Relaxed structures from a DFT study of an adlayer of CO on Mo/N-terminated β-Mo2N(001)

They can include metastable forms and reference structures, such as a clean host or a free molecule. Learned potentials proposed many of the starting structures, and made any amorphous part.

A slab (C16Mo72N36O16), relaxed in rev-vdW-DF2 with the first 72 atoms held:
140
Lattice="12.0037 0 0 -3.0009 9.0027 0 0 0 27.5" pbc="T T F"
Mo 1.511 1.5 6
Mo 7.512 1.5 6
Mo -1.49 4.501 6
Mo 4.511 4.501 6
Mo 1.51 7.502 6
Mo 7.512 7.502 6
N 0.01 0 6.094
N 6.012 0 6.094
N 3.011 3.001 6.094
N 9.013 3.001 6.094
N 0.01 6.002 6.094
N 6.012 6.002 6.094
Mo 4.511 1.5 6.189
Mo 10.513 1.5 6.189
Mo 1.511 4.501 6.189
Mo 7.512 4.501 6.189
Mo -1.49 7.502 6.189
Mo 4.511 7.502 6.189
Mo 3.011 0 7.997
Mo 9.013 0 7.997
Mo 0.01 3.001 7.997
Mo 6.012 3.001 7.997
Mo 3.011 6.002 7.997
Mo 9.013 6.002 7.997
N 1.511 1.5 8.091
N 7.512 1.5 8.091
N -1.49 4.501 8.091
N 4.511 4.501 8.091
N 1.51 7.502 8.091
N 7.512 7.502 8.091
Mo 0.01 0 8.185
Mo 6.012 0 8.185
Mo 3.011 3.001 8.185
Mo 9.013 3.001 8.185
Mo 0.01 6.002 8.185
Mo 6.012 6.002 8.185
Mo 4.511 1.5 9.993
Mo 10.513 1.5 9.993
Mo 1.511 4.501 9.993
Mo 7.512 4.501 9.993
Mo -1.49 7.502 9.993
Mo 4.511 7.502 9.993
N 3.011 0 10.088
N 9.013 0 10.088
N 0.01 3.001 10.088
N 6.012 3.001 10.088
N 3.011 6.002 10.088
N 9.013 6.002 10.088
Mo 1.511 1.5 10.182
Mo 7.512 1.5 10.182
Mo -1.49 4.501 10.182
Mo 4.511 4.501 10.182
Mo 1.51 7.502 10.182
Mo 7.512 7.502 10.182
Mo 0.01 0 11.99
Mo 6.012 0 11.99
Mo 3.011 3.001 11.99
Mo 9.013 3.001 11.99
Mo 0.01 6.002 11.99
Mo 6.012 6.002 11.99
N 4.511 1.5 12.084
N 10.513 1.5 12.084
N 1.511 4.501 12.084
N 7.512 4.501 12.084
N -1.49 7.502 12.084
N 4.511 7.502 12.084
Mo 3.011 0 12.178
Mo 9.013 0 12.178
Mo 0.01 3.001 12.178
Mo 6.012 3.001 12.178
Mo 3.011 6.002 12.178
Mo 9.013 6.002 12.178
Mo 1.533 1.514 13.884
Mo 7.527 1.506 13.936
Mo 4.497 4.496 13.936
Mo 10.491 4.488 13.884
Mo 1.51 7.481 13.879
Mo 7.512 7.524 13.879
N 2.987 3.029 14.098
N 9.036 2.973 14.097
N -0.035 6.013 14.095
N 6.043 6.02 14.07
N -2.947 8.992 14.095
N 2.979 8.985 14.07
Mo 10.546 1.437 14.206
Mo 4.525 1.52 14.181
Mo 7.498 4.483 14.181
Mo 1.476 4.565 14.206
Mo -1.491 7.503 14.222
Mo 4.512 7.503 14.274
N 1.538 1.492 15.909
N 7.64 1.607 15.939
N 4.383 4.397 15.939
N 10.485 4.512 15.909
N 1.331 7.468 15.866
N 7.692 7.537 15.866
Mo 6.012 3.001 16.149
Mo 0.01 3.001 16.153
Mo 2.927 6.214 16.168
Mo 6.096 8.791 16.169
Mo 6.369 0.067 16.288
Mo 5.654 5.936 16.289
Mo 9.083 6.065 16.266
Mo -0.061 8.94 16.262
Mo 0.089 0.013 16.396
Mo -0.069 5.99 16.396
C 4.591 1.399 16.538
C 10.544 1.461 16.496
Mo 3.073 2.824 16.482
Mo 8.951 3.179 16.482
C 1.479 4.542 16.496
C 7.431 4.604 16.539
O 4.658 0.444 17.494
O 9.625 1.434 17.486
O 2.398 4.568 17.486
O 7.365 5.559 17.495
C 2.815 7.151 17.968
C 6.208 7.855 17.97
C 7.121 0.344 18.144
C 4.902 5.658 18.145
C 0.009 3.002 18.166
C 6.011 3.001 18.176
C 9.64 6.365 18.164
C -0.619 8.64 18.16
C 11.842 0.083 18.368
C 3.091 2.437 18.445
C 8.932 3.566 18.445
C 0.182 5.921 18.368
O 2.607 7.335 19.095
O 6.416 7.672 19.096
O 7.412 0.613 19.226
O 4.611 5.39 19.227
O 0.009 3.002 19.316
O 6.01 3.001 19.325
O 9.625 6.43 19.321
O -0.603 8.576 19.317
O 11.672 0.182 19.505
O 0.352 5.822 19.505
O 3.103 2.312 19.588
O 8.919 3.689 19.588

A slab (C16Mo72N36O16), relaxed in rev-vdW-DF2 with the first 72 atoms held:
140
Lattice="12.0037 0 0 -3.0009 9.0027 0 0 0 27.5" pbc="T T F"
Mo 1.511 1.5 6
Mo 7.512 1.5 6
Mo -1.49 4.501 6
Mo 4.511 4.501 6
Mo 1.51 7.502 6
Mo 7.512 7.502 6
N 0.01 0 6.094
N 6.012 0 6.094
N 3.011 3.001 6.094
N 9.013 3.001 6.094
N 0.01 6.002 6.094
N 6.012 6.002 6.094
Mo 4.511 1.5 6.189
Mo 10.513 1.5 6.189
Mo 1.511 4.501 6.189
Mo 7.512 4.501 6.189
Mo -1.49 7.502 6.189
Mo 4.511 7.502 6.189
Mo 3.011 0 7.997
Mo 9.013 0 7.997
Mo 0.01 3.001 7.997
Mo 6.012 3.001 7.997
Mo 3.011 6.002 7.997
Mo 9.013 6.002 7.997
N 1.511 1.5 8.091
N 7.512 1.5 8.091
N -1.49 4.501 8.091
N 4.511 4.501 8.091
N 1.51 7.502 8.091
N 7.512 7.502 8.091
Mo 0.01 0 8.185
Mo 6.012 0 8.185
Mo 3.011 3.001 8.185
Mo 9.013 3.001 8.185
Mo 0.01 6.002 8.185
Mo 6.012 6.002 8.185
Mo 4.511 1.5 9.993
Mo 10.513 1.5 9.993
Mo 1.511 4.501 9.993
Mo 7.512 4.501 9.993
Mo -1.49 7.502 9.993
Mo 4.511 7.502 9.993
N 3.011 0 10.088
N 9.013 0 10.088
N 0.01 3.001 10.088
N 6.012 3.001 10.088
N 3.011 6.002 10.088
N 9.013 6.002 10.088
Mo 1.511 1.5 10.182
Mo 7.512 1.5 10.182
Mo -1.49 4.501 10.182
Mo 4.511 4.501 10.182
Mo 1.51 7.502 10.182
Mo 7.512 7.502 10.182
Mo 0.01 0 11.99
Mo 6.012 0 11.99
Mo 3.011 3.001 11.99
Mo 9.013 3.001 11.99
Mo 0.01 6.002 11.99
Mo 6.012 6.002 11.99
N 4.511 1.5 12.084
N 10.513 1.5 12.084
N 1.511 4.501 12.084
N 7.512 4.501 12.084
N -1.49 7.502 12.084
N 4.511 7.502 12.084
Mo 3.011 0 12.178
Mo 9.013 0 12.178
Mo 0.01 3.001 12.178
Mo 6.012 3.001 12.178
Mo 3.011 6.002 12.178
Mo 9.013 6.002 12.178
Mo 7.536 1.492 13.908
Mo 4.535 4.571 14.045
N 0.001 5.987 13.991
Mo 1.513 7.512 13.971
Mo 7.493 7.499 13.964
N -2.967 8.974 14.009
N 5.999 0.001 14.087
Mo 1.53 1.457 14.136
Mo 4.47 1.548 14.127
N 9.018 2.966 14.081
Mo -1.49 4.49 14.133
N 6.034 6.011 14.083
Mo 10.574 1.513 14.215
N 3.024 3.024 14.195
Mo 1.564 4.489 14.183
Mo -1.465 7.496 14.211
Mo 7.557 4.563 14.254
Mo 4.567 7.518 14.279
N 7.573 1.583 15.916
Mo 5.975 3.042 16.024
Mo 2.88 5.961 15.95
Mo 9.08 6.213 16.041
N 1.527 7.487 16.006
N 7.633 7.64 15.999
Mo 6.064 8.872 16.028
Mo 0.154 0.147 16.118
N 1.658 1.665 16.139
Mo 0.053 3.048 16.105
N 4.517 4.66 16.114
Mo -0.014 5.994 16.087
Mo -0.028 8.939 16.142
N 10.488 4.536 16.199
Mo 3.387 8.96 16.32
C 4.611 1.45 16.435
C 10.549 1.547 16.441
Mo 8.845 3.267 16.424
C 7.337 4.752 16.393
Mo 3.067 3.109 16.63
O 6.882 5.536 17.339
O 9.667 1.461 17.446
Mo 5.063 6.521 17.366
O 4.603 0.587 17.454
C 5.913 3.102 18.039
C -0.048 3.108 18.139
C 2.483 4.369 18.057
C 9.172 6.471 18.08
C -0.517 8.519 18.062
C 0.027 0.268 18.157
C 7.052 0.457 18.164
C -0.045 5.912 18.152
C 3.294 7.135 18.171
C 8.715 3.598 18.386
C 3.138 2.408 18.475
C 6.029 7.785 18.593
O 2.443 7.341 18.957
O 2.26 4.768 19.135
O 7.336 0.858 19.204
O 5.867 3.156 19.188
O 9.116 6.567 19.222
O -0.543 8.444 19.211
O -0.079 0.419 19.287
O -0.174 3.117 19.279
O -0.158 5.824 19.289
C 4.989 5.761 19.269
O 8.682 3.749 19.527
O 6.567 8.284 19.486
O 3.173 2.088 19.585
O 4.896 5.59 20.399

A slab (C17Mo72N36O17), relaxed in rev-vdW-DF2 with the first 72 atoms held:
142
Lattice="12.0037 0 0 -3.0009 9.0027 0 0 0 27.5" pbc="T T F"
Mo 1.511 1.5 6
Mo 7.512 1.5 6
Mo -1.49 4.501 6
Mo 4.511 4.501 6
Mo 1.51 7.502 6
Mo 7.512 7.502 6
N 0.01 0 6.094
N 6.012 0 6.094
N 3.011 3.001 6.094
N 9.013 3.001 6.094
N 0.01 6.002 6.094
N 6.012 6.002 6.094
Mo 4.511 1.5 6.189
Mo 10.513 1.5 6.189
Mo 1.511 4.501 6.189
Mo 7.512 4.501 6.189
Mo -1.49 7.502 6.189
Mo 4.511 7.502 6.189
Mo 3.011 0 7.997
Mo 9.013 0 7.997
Mo 0.01 3.001 7.997
Mo 6.012 3.001 7.997
Mo 3.011 6.002 7.997
Mo 9.013 6.002 7.997
N 1.511 1.5 8.091
N 7.512 1.5 8.091
N -1.49 4.501 8.091
N 4.511 4.501 8.091
N 1.51 7.502 8.091
N 7.512 7.502 8.091
Mo 0.01 0 8.185
Mo 6.012 0 8.185
Mo 3.011 3.001 8.185
Mo 9.013 3.001 8.185
Mo 0.01 6.002 8.185
Mo 6.012 6.002 8.185
Mo 4.511 1.5 9.993
Mo 10.513 1.5 9.993
Mo 1.511 4.501 9.993
Mo 7.512 4.501 9.993
Mo -1.49 7.502 9.993
Mo 4.511 7.502 9.993
N 3.011 0 10.088
N 9.013 0 10.088
N 0.01 3.001 10.088
N 6.012 3.001 10.088
N 3.011 6.002 10.088
N 9.013 6.002 10.088
Mo 1.511 1.5 10.182
Mo 7.512 1.5 10.182
Mo -1.49 4.501 10.182
Mo 4.511 4.501 10.182
Mo 1.51 7.502 10.182
Mo 7.512 7.502 10.182
Mo 0.01 0 11.99
Mo 6.012 0 11.99
Mo 3.011 3.001 11.99
Mo 9.013 3.001 11.99
Mo 0.01 6.002 11.99
Mo 6.012 6.002 11.99
N 4.511 1.5 12.084
N 10.513 1.5 12.084
N 1.511 4.501 12.084
N 7.512 4.501 12.084
N -1.49 7.502 12.084
N 4.511 7.502 12.084
Mo 3.011 0 12.178
Mo 9.013 0 12.178
Mo 0.01 3.001 12.178
Mo 6.012 3.001 12.178
Mo 3.011 6.002 12.178
Mo 9.013 6.002 12.178
Mo 1.531 1.526 13.868
Mo 7.54 1.512 13.878
Mo 4.489 4.492 13.899
Mo 10.493 4.484 13.943
Mo 1.544 7.524 13.884
Mo 7.5 7.519 13.889
N 6.027 0.031 14.071
N 2.983 3.032 14.085
N 9.031 2.982 14.093
N 6.033 6.011 14.088
N -0.001 6.061 14.065
N -2.954 8.992 14.081
Mo 4.472 1.494 14.2
Mo 10.531 1.453 14.208
Mo 7.493 4.495 14.191
Mo 1.484 4.561 14.245
Mo 4.508 7.503 14.234
Mo -1.499 7.502 14.267
N 1.511 7.713 15.838
N 1.564 1.524 15.887
N 7.571 1.525 15.896
N 4.388 4.424 15.906
N 7.588 7.48 15.907
N 10.318 4.399 15.979
Mo 6 2.974 16.125
Mo 5.988 8.795 16.11
Mo 0.026 2.888 16.229
Mo -0.162 5.603 16.214
Mo 2.941 6.217 16.18
Mo -2.953 8.977 16.339
Mo 3.245 8.986 16.284
Mo 2.953 0.083 16.436
Mo 5.619 5.975 16.35
C 10.477 1.418 16.498
Mo 3.115 2.877 16.527
Mo 8.85 3.119 16.515
C 1.533 4.51 16.476
C 7.334 4.552 16.546
Mo 8.973 6.088 16.481
C -1.423 7.403 16.488
C 4.632 1.45 16.619
O 9.555 1.365 17.486
O 2.421 4.617 17.49
O -0.425 7.368 17.453
O 4.639 0.521 17.615
O 7.261 5.464 17.557
C 5.985 7.765 17.881
C 2.595 7.076 17.989
C 7.022 0.278 18.144
C 6.095 3.037 18.142
C 0.074 2.673 18.216
C 4.815 5.693 18.154
C 2.18 0.488 18.33
C -0.052 5.258 18.269
C 8.694 8.925 18.301
C 9.383 6.236 18.45
C 3.276 2.736 18.515
C 8.951 3.463 18.474
O 6.221 7.692 19.027
O 2.25 7.26 19.079
O 7.273 0.546 19.235
O 4.527 5.459 19.248
O 6.144 3.103 19.289
O 0.095 2.567 19.366
O 0.156 5.254 19.394
O 8.453 8.947 19.427
O 2.141 0.375 19.474
O 9.027 3.517 19.624
O 9.481 6.349 19.589
O 3.365 2.803 19.661

A slab (C17Mo72N36O17), relaxed in rev-vdW-DF2 with the first 72 atoms held:
142
Lattice="12.0037 0 0 -3.0009 9.0027 0 0 0 27.5" pbc="T T F"
Mo 1.511 1.5 6
Mo 7.512 1.5 6
Mo -1.49 4.501 6
Mo 4.511 4.501 6
Mo 1.51 7.502 6
Mo 7.512 7.502 6
N 0.01 0 6.094
N 6.012 0 6.094
N 3.011 3.001 6.094
N 9.013 3.001 6.094
N 0.01 6.002 6.094
N 6.012 6.002 6.094
Mo 4.511 1.5 6.189
Mo 10.513 1.5 6.189
Mo 1.511 4.501 6.189
Mo 7.512 4.501 6.189
Mo -1.49 7.502 6.189
Mo 4.511 7.502 6.189
Mo 3.011 0 7.997
Mo 9.013 0 7.997
Mo 0.01 3.001 7.997
Mo 6.012 3.001 7.997
Mo 3.011 6.002 7.997
Mo 9.013 6.002 7.997
N 1.511 1.5 8.091
N 7.512 1.5 8.091
N -1.49 4.501 8.091
N 4.511 4.501 8.091
N 1.51 7.502 8.091
N 7.512 7.502 8.091
Mo 0.01 0 8.185
Mo 6.012 0 8.185
Mo 3.011 3.001 8.185
Mo 9.013 3.001 8.185
Mo 0.01 6.002 8.185
Mo 6.012 6.002 8.185
Mo 4.511 1.5 9.993
Mo 10.513 1.5 9.993
Mo 1.511 4.501 9.993
Mo 7.512 4.501 9.993
Mo -1.49 7.502 9.993
Mo 4.511 7.502 9.993
N 3.011 0 10.088
N 9.013 0 10.088
N 0.01 3.001 10.088
N 6.012 3.001 10.088
N 3.011 6.002 10.088
N 9.013 6.002 10.088
Mo 1.511 1.5 10.182
Mo 7.512 1.5 10.182
Mo -1.49 4.501 10.182
Mo 4.511 4.501 10.182
Mo 1.51 7.502 10.182
Mo 7.512 7.502 10.182
Mo 0.01 0 11.99
Mo 6.012 0 11.99
Mo 3.011 3.001 11.99
Mo 9.013 3.001 11.99
Mo 0.01 6.002 11.99
Mo 6.012 6.002 11.99
N 4.511 1.5 12.084
N 10.513 1.5 12.084
N 1.511 4.501 12.084
N 7.512 4.501 12.084
N -1.49 7.502 12.084
N 4.511 7.502 12.084
Mo 3.011 0 12.178
Mo 9.013 0 12.178
Mo 0.01 3.001 12.178
Mo 6.012 3.001 12.178
Mo 3.011 6.002 12.178
Mo 9.013 6.002 12.178
Mo 1.511 1.477 13.864
Mo 7.514 1.512 13.9
Mo 4.509 4.522 13.891
Mo 1.504 7.497 13.912
Mo 7.488 7.506 13.857
Mo -1.492 4.515 13.996
N 5.993 0.001 14.066
N 2.98 2.985 14.067
N 9.052 2.954 14.094
N 0.015 5.998 14.146
N 6.034 5.976 14.1
N -2.957 8.948 14.077
Mo 10.556 1.447 14.197
Mo 4.497 1.512 14.242
Mo 1.544 4.544 14.178
Mo 7.557 4.484 14.185
Mo 4.535 7.525 14.224
Mo -1.496 7.45 14.256
N 1.448 1.447 15.858
N 7.577 1.553 15.911
N 4.591 4.622 15.907
N 7.587 7.456 15.856
N 1.5 7.57 15.924
Mo 5.999 8.815 16.044
N -1.402 4.501 16.061
Mo 3.036 6.144 16.119
Mo 6.113 3.029 16.203
Mo 9.208 6.08 16.174
Mo 6.255 0.005 16.279
Mo -0.064 2.836 16.303
Mo 3.359 3.118 16.277
C 1.554 4.604 16.331
Mo -2.936 8.94 16.337
Mo 5.885 6.069 16.443
Mo -0.092 8.979 16.383
C 10.475 1.381 16.457
C 4.577 1.46 16.545
Mo 8.977 3.137 16.464
C 7.564 4.639 16.592
Mo 0.039 6.117 16.653
O 1.593 3.628 17.299
O 9.535 1.345 17.449
O 4.603 0.584 17.562
O 7.588 5.565 17.578
C 6.01 7.816 17.868
C 2.091 0.707 18.085
C -2.05 6.289 18.052
C 2.917 6.389 18.12
C 6.814 0.044 18.226
C 6.302 2.89 18.199
C 0.14 7.535 18.165
C -0.404 2.601 18.286
C 3.638 3.218 18.307
C 5.364 5.622 18.333
C 8.8 8.734 18.307
C 8.967 3.526 18.422
C 0.26 5.364 18.469
O 6.216 7.957 19.017
O 1.964 1.155 19.142
O 9.838 6.292 19.215
O 6.367 2.809 19.346
O 2.82 6.49 19.267
O 0.351 7.809 19.29
O 6.935 0.143 19.364
O -0.504 2.457 19.418
O 3.627 3.262 19.45
O 5.318 5.439 19.465
O 8.672 8.686 19.45
O 8.958 3.683 19.561
O 0.404 5.048 19.566

A slab (C17Mo72N36O17), relaxed in rev-vdW-DF2 with the first 72 atoms held:
142
Lattice="12.0037 0 0 -3.0009 9.0027 0 0 0 27.5" pbc="T T F"
Mo 1.511 1.5 6
Mo 7.512 1.5 6
Mo -1.49 4.501 6
Mo 4.511 4.501 6
Mo 1.51 7.502 6
Mo 7.512 7.502 6
N 0.01 0 6.094
N 6.012 0 6.094
N 3.011 3.001 6.094
N 9.013 3.001 6.094
N 0.01 6.002 6.094
N 6.012 6.002 6.094
Mo 4.511 1.5 6.189
Mo 10.513 1.5 6.189
Mo 1.511 4.501 6.189
Mo 7.512 4.501 6.189
Mo -1.49 7.502 6.189
Mo 4.511 7.502 6.189
Mo 3.011 0 7.997
Mo 9.013 0 7.997
Mo 0.01 3.001 7.997
Mo 6.012 3.001 7.997
Mo 3.011 6.002 7.997
Mo 9.013 6.002 7.997
N 1.511 1.5 8.091
N 7.512 1.5 8.091
N -1.49 4.501 8.091
N 4.511 4.501 8.091
N 1.51 7.502 8.091
N 7.512 7.502 8.091
Mo 0.01 0 8.185
Mo 6.012 0 8.185
Mo 3.011 3.001 8.185
Mo 9.013 3.001 8.185
Mo 0.01 6.002 8.185
Mo 6.012 6.002 8.185
Mo 4.511 1.5 9.993
Mo 10.513 1.5 9.993
Mo 1.511 4.501 9.993
Mo 7.512 4.501 9.993
Mo -1.49 7.502 9.993
Mo 4.511 7.502 9.993
N 3.011 0 10.088
N 9.013 0 10.088
N 0.01 3.001 10.088
N 6.012 3.001 10.088
N 3.011 6.002 10.088
N 9.013 6.002 10.088
Mo 1.511 1.5 10.182
Mo 7.512 1.5 10.182
Mo -1.49 4.501 10.182
Mo 4.511 4.501 10.182
Mo 1.51 7.502 10.182
Mo 7.512 7.502 10.182
Mo 0.01 0 11.99
Mo 6.012 0 11.99
Mo 3.011 3.001 11.99
Mo 9.013 3.001 11.99
Mo 0.01 6.002 11.99
Mo 6.012 6.002 11.99
N 4.511 1.5 12.084
N 10.513 1.5 12.084
N 1.511 4.501 12.084
N 7.512 4.501 12.084
N -1.49 7.502 12.084
N 4.511 7.502 12.084
Mo 3.011 0 12.178
Mo 9.013 0 12.178
Mo 0.01 3.001 12.178
Mo 6.012 3.001 12.178
Mo 3.011 6.002 12.178
Mo 9.013 6.002 12.178
Mo 1.523 1.51 13.869
Mo 7.523 1.507 13.881
Mo 4.496 4.491 13.886
Mo 1.513 7.492 13.888
Mo 7.512 7.516 13.886
Mo -1.503 4.509 13.954
N 2.999 3.014 14.091
N 9.045 2.959 14.098
Mo 1.489 4.545 14.131
N 6.047 5.993 14.083
N -2.94 8.976 14.114
N 3.006 8.997 14.104
Mo 10.547 1.433 14.17
Mo 4.511 1.489 14.188
Mo 7.523 4.467 14.19
N -0.008 6.015 14.16
Mo -1.496 7.475 14.247
Mo 4.509 7.488 14.242
N 1.553 1.501 15.888
N 7.589 1.511 15.893
N 4.446 4.399 15.891
N 7.616 7.477 15.891
N 1.468 7.55 15.901
N -1.482 4.497 16.007
Mo 0.035 2.951 16.114
Mo 6.033 2.966 16.149
Mo 2.973 6.172 16.069
Mo 6.01 8.79 16.094
Mo 9.092 6.05 16.245
Mo 5.714 5.935 16.312
Mo -0.08 8.936 16.327
C 10.519 1.412 16.426
Mo 8.963 3.144 16.446
C 1.468 4.586 16.397
Mo -2.911 8.961 16.439
Mo 3.259 8.998 16.379
Mo 3.108 2.867 16.455
C 4.552 1.407 16.609
C 7.456 4.572 16.571
Mo -0.094 6.054 16.618
O 9.608 1.376 17.432
O 2.39 4.608 17.404
O 7.403 5.511 17.539
O 4.588 0.517 17.618
C 3.063 7.169 17.879
C 5.919 7.73 17.855
C 1.678 0.318 18.014
C -0.037 2.708 18.12
C 4.96 5.489 18.134
C 9.751 6.348 18.129
C 0.135 7.447 18.123
C 7.037 0.395 18.194
C 6.117 2.987 18.16
C 8.501 8.795 18.332
C 3.233 2.662 18.45
C 8.986 3.522 18.415
C 0.158 5.366 18.457
O 2.92 7.142 19.041
O 6.03 7.634 19.018
O 1.745 0.588 19.156
O -0.178 2.522 19.244
O 4.645 5.202 19.197
O 0.394 7.746 19.226
O 7.361 0.652 19.265
O 6.173 3.028 19.308
O 9.713 6.413 19.292
O 8.237 8.809 19.449
O 3.329 2.671 19.592
O 9.01 3.658 19.555
O 0.354 5.089 19.557

A slab (C18Mo72N36O18), relaxed in rev-vdW-DF2 with the first 72 atoms held:
144
Lattice="12.0037 0 0 -3.0009 9.0027 0 0 0 27.5" pbc="T T F"
Mo 1.511 1.5 6
Mo 7.512 1.5 6
Mo -1.49 4.501 6
Mo 4.511 4.501 6
Mo 1.51 7.502 6
Mo 7.512 7.502 6
N 0.01 0 6.094
N 6.012 0 6.094
N 3.011 3.001 6.094
N 9.013 3.001 6.094
N 0.01 6.002 6.094
N 6.012 6.002 6.094
Mo 4.511 1.5 6.189
Mo 10.513 1.5 6.189
Mo 1.511 4.501 6.189
Mo 7.512 4.501 6.189
Mo -1.49 7.502 6.189
Mo 4.511 7.502 6.189
Mo 3.011 0 7.997
Mo 9.013 0 7.997
Mo 0.01 3.001 7.997
Mo 6.012 3.001 7.997
Mo 3.011 6.002 7.997
Mo 9.013 6.002 7.997
N 1.511 1.5 8.091
N 7.512 1.5 8.091
N -1.49 4.501 8.091
N 4.511 4.501 8.091
N 1.51 7.502 8.091
N 7.512 7.502 8.091
Mo 0.01 0 8.185
Mo 6.012 0 8.185
Mo 3.011 3.001 8.185
Mo 9.013 3.001 8.185
Mo 0.01 6.002 8.185
Mo 6.012 6.002 8.185
Mo 4.511 1.5 9.993
Mo 10.513 1.5 9.993
Mo 1.511 4.501 9.993
Mo 7.512 4.501 9.993
Mo -1.49 7.502 9.993
Mo 4.511 7.502 9.993
N 3.011 0 10.088
N 9.013 0 10.088
N 0.01 3.001 10.088
N 6.012 3.001 10.088
N 3.011 6.002 10.088
N 9.013 6.002 10.088
Mo 1.511 1.5 10.182
Mo 7.512 1.5 10.182
Mo -1.49 4.501 10.182
Mo 4.511 4.501 10.182
Mo 1.51 7.502 10.182
Mo 7.512 7.502 10.182
Mo 0.01 0 11.99
Mo 6.012 0 11.99
Mo 3.011 3.001 11.99
Mo 9.013 3.001 11.99
Mo 0.01 6.002 11.99
Mo 6.012 6.002 11.99
N 4.511 1.5 12.084
N 10.513 1.5 12.084
N 1.511 4.501 12.084
N 7.512 4.501 12.084
N -1.49 7.502 12.084
N 4.511 7.502 12.084
Mo 3.011 0 12.178
Mo 9.013 0 12.178
Mo 0.01 3.001 12.178
Mo 6.012 3.001 12.178
Mo 3.011 6.002 12.178
Mo 9.013 6.002 12.178
Mo 1.534 1.546 13.889
Mo 7.52 1.458 13.912
Mo -1.491 4.483 13.88
Mo 4.49 4.497 13.912
Mo 1.538 7.481 13.926
N 0.011 0.064 14.048
Mo 4.488 1.486 14.143
N 3.023 3.032 14.094
N 8.966 3.011 14.08
N -0.05 5.993 14.058
N 6.005 5.998 14.125
Mo 7.498 7.512 14.063
N 3.002 9 14.107
Mo 10.477 1.513 14.217
Mo 1.51 4.502 14.214
Mo 7.486 4.536 14.213
Mo 4.549 7.485 14.158
Mo -1.469 7.597 14.258
N 7.445 1.4 15.924
N 1.496 1.871 15.874
N 4.52 4.32 15.949
N 10.461 4.522 15.883
N 1.792 7.423 15.906
Mo 9.004 0.061 16.038
Mo 3.125 5.907 16.142
N 7.274 7.285 16.055
Mo 2.592 0.269 16.213
Mo 0.317 6.105 16.204
Mo 9.275 2.896 16.342
C 7.565 4.37 16.335
Mo 8.807 8.604 16.256
C 4.388 1.433 16.357
C 10.713 1.513 16.436
Mo 5.895 2.788 16.418
Mo 0.125 3.299 16.414
Mo 8.922 5.902 16.438
C -1.39 7.502 16.507
Mo 5.95 5.621 16.645
Mo 3.162 8.749 16.576
Mo 2.993 3.09 16.714
C 4.633 7.413 16.863
O 4.352 0.44 17.326
O -0.387 1.401 17.425
O 7.598 3.434 17.369
O -1.373 6.559 17.467
O 5.389 7.126 17.903
C 8.979 0.308 18.128
C -0.27 4.397 18.071
C 3.09 5.46 18.126
C 0.861 6.711 18.108
C 2.077 0.277 18.193
C 1.535 3.06 18.212
C 9.675 2.855 18.334
C 8.547 8.144 18.255
C 6.076 2.12 18.359
C 8.605 5.513 18.385
C 5.877 4.953 18.513
C 3.297 8.466 18.528
C 3.619 2.816 18.562
O -0.536 4.773 19.137
O 0.943 7.137 19.168
O 2.001 0.17 19.332
O 8.969 0.374 19.271
O 1.225 2.842 19.331
O 3.102 5.457 19.29
O 6.428 2.028 19.45
O 8.41 8.082 19.391
O 9.774 2.813 19.476
O 8.568 5.362 19.526
O 3.813 2.649 19.69
O 5.836 4.772 19.652
O 3.374 8.295 19.663
